Relaxed structures from a DFT study of C6H6 adsorbed on Mo(110) precovered with 4.5 CN per nm²

They can include metastable forms and reference structures, such as a clean host or a free molecule. Learned potentials proposed many of the starting structures, and made any amorphous part.

A slab (C11H6Mo64N5), relaxed in rev-vdW-DF2 with the first 32 atoms held:
86
Lattice="10.9074 0 0 -3.6358 10.2836 0 0 0 22.5" pbc="T T F"
Mo 0 0 6
Mo 2.727 0 6
Mo 5.454 0 6
Mo 8.181 0 6
Mo -0.909 2.571 6
Mo 1.818 2.571 6
Mo 4.545 2.571 6
Mo 7.272 2.571 6
Mo -1.818 5.142 6
Mo 0.909 5.142 6
Mo 3.636 5.142 6
Mo 6.363 5.142 6
Mo -2.727 7.713 6
Mo 0 7.713 6
Mo 2.727 7.713 6
Mo 5.454 7.713 6
Mo 0.909 1.285 8.226
Mo 3.636 1.285 8.226
Mo 6.363 1.285 8.226
Mo 9.089 1.285 8.226
Mo 0 3.856 8.226
Mo 2.727 3.856 8.226
Mo 5.454 3.856 8.226
Mo 8.181 3.856 8.226
Mo -0.909 6.427 8.226
Mo 1.818 6.427 8.226
Mo 4.545 6.427 8.226
Mo 7.272 6.427 8.226
Mo -1.818 8.998 8.226
Mo 0.909 8.998 8.226
Mo 3.636 8.998 8.226
Mo 6.363 8.998 8.226
Mo 8.18 -0.001 10.371
Mo -0.895 2.561 10.385
Mo 4.534 2.558 10.436
Mo 0.912 5.141 10.369
Mo -2.718 7.727 10.434
Mo 2.716 7.723 10.389
Mo 2.726 0 10.458
Mo 5.44 0.014 10.5
Mo 1.834 2.565 10.5
Mo 7.277 2.578 10.517
Mo -1.818 5.14 10.518
Mo 6.361 5.144 10.499
Mo 3.634 5.151 10.518
Mo -0.018 7.713 10.502
Mo 5.449 7.717 10.515
Mo -3.63 10.269 10.5
Mo 9.109 1.297 12.536
Mo 0.007 3.83 12.535
Mo 1.818 6.463 12.545
Mo 3.592 8.986 12.543
Mo -0.943 6.425 12.638
Mo 6.368 8.941 12.642
Mo 0.964 1.248 12.741
Mo 6.332 1.325 12.661
Mo 5.425 3.822 12.661
Mo 2.799 3.853 12.67
Mo 7.297 6.474 12.655
Mo 0.844 9.046 12.745
Mo 3.636 1.298 12.794
Mo 8.14 3.888 12.793
Mo -1.839 8.98 12.78
Mo 4.581 6.407 12.86
C 7.647 0.379 13.961
N -0.406 2.207 14.027
C 9.466 2.956 13.998
C 1.443 4.765 13.958
N 0.394 5.515 13.998
C 3.242 7.354 14.02
N 2.192 8.081 14.047
N 5.071 9.928 13.989
C 5.882 5.488 14.079
N 6.91 4.761 14.231
C 1.275 0.102 14.895
C 2.115 1.292 14.905
C -0.348 8.968 14.896
C 0.491 10.16 14.905
C 3.538 1.177 15.032
C -1.773 9.084 15.018
H 0.243 0.205 15.232
H 1.67 2.227 15.246
H 0.096 8.034 15.239
H 1.519 10.057 15.25
H 4.104 1.982 15.502
H -2.34 8.278 15.485

A slab (C11H6Mo64N5), relaxed in rev-vdW-DF2 with the first 32 atoms held:
86
Lattice="10.9074 0 0 -3.6358 10.2836 0 0 0 22.5" pbc="T T F"
Mo 0 0 6
Mo 2.727 0 6
Mo 5.454 0 6
Mo 8.181 0 6
Mo -0.909 2.571 6
Mo 1.818 2.571 6
Mo 4.545 2.571 6
Mo 7.272 2.571 6
Mo -1.818 5.142 6
Mo 0.909 5.142 6
Mo 3.636 5.142 6
Mo 6.363 5.142 6
Mo -2.727 7.713 6
Mo 0 7.713 6
Mo 2.727 7.713 6
Mo 5.454 7.713 6
Mo 0.909 1.285 8.226
Mo 3.636 1.285 8.226
Mo 6.363 1.285 8.226
Mo 9.089 1.285 8.226
Mo 0 3.856 8.226
Mo 2.727 3.856 8.226
Mo 5.454 3.856 8.226
Mo 8.181 3.856 8.226
Mo -0.909 6.427 8.226
Mo 1.818 6.427 8.226
Mo 4.545 6.427 8.226
Mo 7.272 6.427 8.226
Mo -1.818 8.998 8.226
Mo 0.909 8.998 8.226
Mo 3.636 8.998 8.226
Mo 6.363 8.998 8.226
Mo -0.897 2.562 10.387
Mo 4.535 2.558 10.434
Mo 0.912 5.14 10.37
Mo -2.718 7.727 10.435
Mo 2.714 7.722 10.385
Mo 4.548 10.28 10.369
Mo 2.727 0 10.458
Mo 5.446 0.016 10.5
Mo 1.833 2.564 10.502
Mo 7.276 2.572 10.516
Mo 3.634 5.148 10.518
Mo 6.362 5.143 10.498
Mo 9.089 5.137 10.516
Mo -0.019 7.714 10.5
Mo 5.447 7.712 10.518
Mo -3.625 10.271 10.502
Mo 9.117 1.29 12.538
Mo 0.004 3.827 12.539
Mo 1.819 6.463 12.541
Mo 3.602 8.983 12.541
Mo 6.358 1.314 12.636
Mo -0.938 6.42 12.637
Mo 0.962 1.246 12.744
Mo 2.802 3.849 12.669
Mo 5.431 3.812 12.656
Mo 7.305 6.463 12.658
Mo 6.393 8.929 12.67
Mo 0.842 9.045 12.744
Mo 3.65 1.297 12.788
Mo 8.138 3.886 12.795
Mo -1.824 8.979 12.787
Mo 4.581 6.401 12.859
N 7.661 0.354 13.998
N -0.401 2.209 14.04
C 9.463 2.948 13.997
C 1.45 4.76 13.956
N 0.402 5.511 13.999
C 3.242 7.347 14.021
N 2.2 8.084 14.036
C 5.082 9.9 13.956
C 5.882 5.48 14.075
N 6.908 4.753 14.239
C 1.299 0.112 14.899
C 2.139 1.302 14.901
C -0.325 8.977 14.902
C 0.515 10.168 14.903
C 3.562 1.186 15.027
C -1.75 9.093 15.025
H 0.268 0.216 15.235
H 1.694 2.238 15.238
H 0.118 8.043 15.249
H 1.543 10.064 15.251
H 4.128 1.992 15.495
H -2.319 8.289 15.491

A slab (C11H6Mo64N5), relaxed in rev-vdW-DF2 with the first 32 atoms held:
86
Lattice="10.9074 0 0 -3.6358 10.2836 0 0 0 22.5" pbc="T T F"
Mo 0 0 6
Mo 2.727 0 6
Mo 5.454 0 6
Mo 8.181 0 6
Mo -0.909 2.571 6
Mo 1.818 2.571 6
Mo 4.545 2.571 6
Mo 7.272 2.571 6
Mo -1.818 5.142 6
Mo 0.909 5.142 6
Mo 3.636 5.142 6
Mo 6.363 5.142 6
Mo -2.727 7.713 6
Mo 0 7.713 6
Mo 2.727 7.713 6
Mo 5.454 7.713 6
Mo 0.909 1.285 8.226
Mo 3.636 1.285 8.226
Mo 6.363 1.285 8.226
Mo 9.089 1.285 8.226
Mo 0 3.856 8.226
Mo 2.727 3.856 8.226
Mo 5.454 3.856 8.226
Mo 8.181 3.856 8.226
Mo -0.909 6.427 8.226
Mo 1.818 6.427 8.226
Mo 4.545 6.427 8.226
Mo 7.272 6.427 8.226
Mo -1.818 8.998 8.226
Mo 0.909 8.998 8.226
Mo 3.636 8.998 8.226
Mo 6.363 8.998 8.226
Mo 8.183 0.001 10.37
Mo -0.902 2.566 10.391
Mo 4.537 2.554 10.435
Mo 0.909 5.14 10.37
Mo -2.714 7.727 10.435
Mo 2.71 7.725 10.378
Mo 2.727 0 10.466
Mo 5.446 0.019 10.508
Mo 1.834 2.563 10.502
Mo 7.276 2.57 10.521
Mo -1.815 5.139 10.521
Mo 3.641 5.149 10.508
Mo 6.364 5.141 10.494
Mo -0.02 7.714 10.508
Mo 5.449 7.706 10.508
Mo -3.623 10.272 10.503
Mo 9.13 1.311 12.549
Mo -0.01 3.811 12.549
Mo 1.818 6.445 12.527
Mo 3.62 8.993 12.527
Mo 6.356 1.339 12.65
Mo 0.966 1.247 12.749
Mo 2.773 3.831 12.652
Mo 5.425 3.827 12.65
Mo -0.962 6.417 12.65
Mo 4.556 6.42 12.727
Mo 7.29 6.465 12.65
Mo 6.403 8.964 12.653
Mo 3.653 1.304 12.804
Mo -1.828 8.978 12.806
Mo 0.834 9.052 12.792
Mo 8.13 3.893 12.88
C 1.451 4.764 13.949
C 2.212 8.077 13.937
N 7.663 0.358 13.992
C 9.475 2.942 14.025
N 0.399 5.511 13.992
C 5.082 9.9 13.95
N -0.389 2.204 14.071
C 6.813 4.824 14.084
N 3.249 7.344 14.073
N 5.781 5.555 14.203
C 1.305 0.119 14.901
C 2.148 1.31 14.9
C 3.57 1.193 15.043
C -0.322 8.982 14.956
C -1.749 9.1 15.045
C 0.519 10.17 14.955
H 0.274 0.227 15.236
H 1.704 2.247 15.234
H 0.111 8.049 15.317
H 1.543 10.071 15.315
H 4.13 2.003 15.511
H -2.327 8.303 15.515

A slab (C11H6Mo64N5), relaxed in rev-vdW-DF2 with the first 32 atoms held:
86
Lattice="10.9074 0 0 -3.6358 10.2836 0 0 0 22.5" pbc="T T F"
Mo 0 0 6
Mo 2.727 0 6
Mo 5.454 0 6
Mo 8.181 0 6
Mo -0.909 2.571 6
Mo 1.818 2.571 6
Mo 4.545 2.571 6
Mo 7.272 2.571 6
Mo -1.818 5.142 6
Mo 0.909 5.142 6
Mo 3.636 5.142 6
Mo 6.363 5.142 6
Mo -2.727 7.713 6
Mo 0 7.713 6
Mo 2.727 7.713 6
Mo 5.454 7.713 6
Mo 0.909 1.285 8.226
Mo 3.636 1.285 8.226
Mo 6.363 1.285 8.226
Mo 9.089 1.285 8.226
Mo 0 3.856 8.226
Mo 2.727 3.856 8.226
Mo 5.454 3.856 8.226
Mo 8.181 3.856 8.226
Mo -0.909 6.427 8.226
Mo 1.818 6.427 8.226
Mo 4.545 6.427 8.226
Mo 7.272 6.427 8.226
Mo -1.818 8.998 8.226
Mo 0.909 8.998 8.226
Mo 3.636 8.998 8.226
Mo 6.363 8.998 8.226
Mo 0.009 0.038 10.429
Mo 1.801 2.593 10.394
Mo 3.615 5.122 10.431
Mo -0.011 7.69 10.399
Mo 5.474 7.707 10.392
Mo 1.809 10.245 10.411
Mo 2.725 0.019 10.473
Mo 4.544 2.566 10.5
Mo 7.284 2.58 10.455
Mo 9.979 2.562 10.487
Mo -1.81 5.135 10.472
Mo 6.366 5.138 10.536
Mo 0.902 5.156 10.494
Mo -2.725 7.718 10.495
Mo 2.758 7.718 10.502
Mo 4.55 10.266 10.557
Mo 0.91 9.028 12.531
Mo 6.325 1.249 12.557
Mo 0.963 1.37 12.59
Mo 2.704 3.807 12.594
Mo 4.634 6.51 12.56
Mo 6.342 8.903 12.576
Mo -1.79 9.019 12.603
Mo 3.619 1.308 12.654
Mo 5.452 3.862 12.741
Mo 1.807 6.464 12.67
Mo -0.845 6.576 12.69
Mo 9.074 1.272 12.776
Mo 0.005 3.878 12.758
Mo 8.333 3.947 12.753
Mo 7.405 6.35 12.879
Mo 3.627 8.976 12.852
C 3.125 5.548 13.918
C 10.453 0.357 13.953
C 6.704 2.887 13.993
N 4.133 4.778 14.031
N -3.032 9.918 14.015
C 2.229 9.915 14.048
N 4.819 0.363 14.118
N 7.712 2.118 14.07
C 6.007 7.298 14.078
N 4.974 8.047 14.181
C -1.402 4.147 14.841
C 0.28 5.982 14.825
C -0.018 4.564 14.902
C 8.411 5.149 14.853
C -2.116 6.556 14.901
C -0.747 6.951 14.956
H 1.284 6.308 15.115
H 9.276 3.198 15.327
H 8.077 7.274 15.303
H -0.494 7.964 15.276
H 0.699 3.914 15.418
H 7.522 4.863 15.423

A slab (C5Mo64N5), relaxed in rev-vdW-DF2 with the first 32 atoms held:
74
Lattice="10.9074 0 0 -3.6358 10.2836 0 0 0 22.5" pbc="T T F"
Mo 0 0 6
Mo 2.727 0 6
Mo 5.454 0 6
Mo 8.181 0 6
Mo -0.909 2.571 6
Mo 1.818 2.571 6
Mo 4.545 2.571 6
Mo 7.272 2.571 6
Mo -1.818 5.142 6
Mo 0.909 5.142 6
Mo 3.636 5.142 6
Mo 6.363 5.142 6
Mo -2.727 7.713 6
Mo 0 7.713 6
Mo 2.727 7.713 6
Mo 5.454 7.713 6
Mo 0.909 1.285 8.226
Mo 3.636 1.285 8.226
Mo 6.363 1.285 8.226
Mo 9.089 1.285 8.226
Mo 0 3.856 8.226
Mo 2.727 3.856 8.226
Mo 5.454 3.856 8.226
Mo 8.181 3.856 8.226
Mo -0.909 6.427 8.226
Mo 1.818 6.427 8.226
Mo 4.545 6.427 8.226
Mo 7.272 6.427 8.226
Mo -1.818 8.998 8.226
Mo 0.909 8.998 8.226
Mo 3.636 8.998 8.226
Mo 6.363 8.998 8.226
Mo 2.723 0.001 10.444
Mo 8.18 0 10.383
Mo -0.909 2.572 10.384
Mo 4.534 2.558 10.437
Mo 0.911 5.14 10.382
Mo -2.718 7.727 10.434
Mo 2.73 7.713 10.389
Mo 10.896 0.004 10.489
Mo 1.812 2.576 10.489
Mo 7.273 2.576 10.527
Mo -1.819 5.144 10.527
Mo 3.636 5.146 10.533
Mo 6.36 5.144 10.504
Mo 0.004 7.705 10.488
Mo 5.453 7.715 10.53
Mo 1.82 10.281 10.487
Mo 9.096 1.282 12.536
Mo 0.016 3.849 12.533
Mo 1.803 6.452 12.545
Mo 3.601 9.003 12.542
Mo 3.639 1.298 12.617
Mo -1.837 8.978 12.608
Mo 1.006 1.223 12.686
Mo 6.289 1.309 12.711
Mo 2.79 3.81 12.718
Mo 5.436 3.828 12.677
Mo -0.941 6.473 12.684
Mo 7.298 6.466 12.675
Mo 6.407 8.964 12.688
Mo 0.806 9.075 12.685
Mo 8.176 3.859 12.822
Mo 4.54 6.431 12.891
C 7.641 0.376 13.979
N -0.318 2.144 14.001
C 9.55 2.896 14.002
C 1.439 4.764 13.977
N 0.397 5.516 14.013
C 3.157 7.412 14.028
N 2.103 8.142 14.021
N 5.065 9.931 14.004
C 5.863 5.503 14.091
N 6.901 4.77 14.172
